Relaxed structures from a DFT study of a vacancy of Se beside a vacancy of Se in the same plane in free-standing monolayer 1T-SnSe2

They can include metastable forms and reference structures, such as a clean host or a free molecule. Learned potentials proposed many of the starting structures, and made any amorphous part.

A slab (Se70Sn36, charge -2), relaxed in rev-vdW-DF2:
106
Lattice="23.0873 0 0 -11.5437 19.9942 0 0 0 19" pbc="T T F"
Se 4.049 4.508 7.529
Se 2.083 7.913 7.526
Se 1.845 1.082 7.691
Se -0.081 4.395 7.651
Se -1.989 7.718 7.69
Se 5.88 7.836 7.727
Se 0.027 11.128 7.748
Se 5.804 1.123 7.752
Se 7.767 4.44 7.799
Se 17.191 7.796 7.783
Se -3.9 11.098 7.805
Se 15.386 11.102 7.848
Se 3.882 11.169 7.795
Se 13.462 14.436 7.846
Se -7.727 17.731 7.805
Se 11.502 17.653 7.778
Se 9.652 1.103 7.89
Se 11.612 4.419 7.937
Se 9.667 7.8 7.864
Se 13.469 7.751 7.902
Se 7.743 11.134 7.861
Se 11.532 11.099 7.869
Se -5.776 14.436 7.858
Se -1.933 14.464 7.858
Se 1.934 14.471 7.885
Se 5.785 14.508 7.932
Se 9.601 14.451 7.897
Se -3.83 17.753 7.86
Se -0.004 17.77 7.926
Se 13.5 1.12 7.995
Se 15.448 4.394 8.037
Se 3.871 17.795 7.991
Se 7.681 17.844 8.029
Se 17.362 1.138 8.113
Se 21.143 1.34 8.226
Se 19.429 4.307 8.232
Sn 2.085 3.48 8.908
Sn 0.208 6.729 8.905
Sn 3.935 6.714 9.231
Sn 3.841 0.023 9.329
Sn 5.823 3.332 9.317
Sn 19.045 6.742 9.282
Sn -1.906 9.977 9.325
Sn 1.95 10.039 9.313
Sn 11.517 19.787 9.276
Sn 7.729 6.676 9.411
Sn 5.8 10.019 9.407
Sn 17.294 10.022 9.424
Sn -0.006 13.327 9.442
Sn 13.48 16.629 9.422
Sn -3.853 19.988 9.447
Sn 9.635 3.327 9.49
Sn 11.539 6.664 9.522
Sn 9.63 10.002 9.478
Sn 13.46 9.997 9.476
Sn -3.844 13.323 9.453
Sn 3.852 13.343 9.485
Sn 7.694 13.325 9.518
Sn 11.541 13.321 9.473
Sn 15.389 13.327 9.47
Sn 9.577 16.625 9.543
Sn -5.774 16.666 9.453
Sn -1.93 16.657 9.493
Sn 1.916 16.658 9.544
Sn -0.006 19.987 9.547
Sn 13.466 3.318 9.595
Sn 15.338 6.644 9.552
Sn 5.76 16.666 9.589
Sn 3.845 19.991 9.647
Sn 19.226 0.015 9.773
Sn 17.324 3.312 9.779
Sn -1.844 3.373 10.063
Se 1.864 5.519 10.716
Se 3.727 2.338 10.806
Se 0.041 8.722 10.802
Se 5.716 5.536 10.913
Se 3.805 8.847 10.91
Se 7.609 2.249 11.027
Se -3.814 8.835 10.973
Se 7.694 8.885 11.04
Se -1.92 12.144 11.017
Se 1.905 12.128 11.022
Se -9.648 18.936 10.972
Se -5.834 18.921 11.02
Se 9.58 5.552 11.091
Se 11.53 8.912 11.099
Se 15.433 8.916 11.073
Se -5.75 12.172 11.063
Se 5.752 12.184 11.087
Se 9.636 12.194 11.096
Se 13.47 12.22 11.083
Se -3.852 15.547 11.072
Se -0.041 15.521 11.098
Se 3.833 15.514 11.15
Se -7.724 15.59 11.063
Se 11.59 15.571 11.067
Se -1.968 18.859 11.101
Se 11.505 2.224 11.155
Se 13.446 5.558 11.174
Se 17.351 5.65 11.185
Se 7.691 15.53 11.167
Se 1.881 18.857 11.187
Se 9.721 18.864 11.177
Se 15.305 2.236 11.271
Se 5.743 18.798 11.267
Se 19.096 2.136 11.474
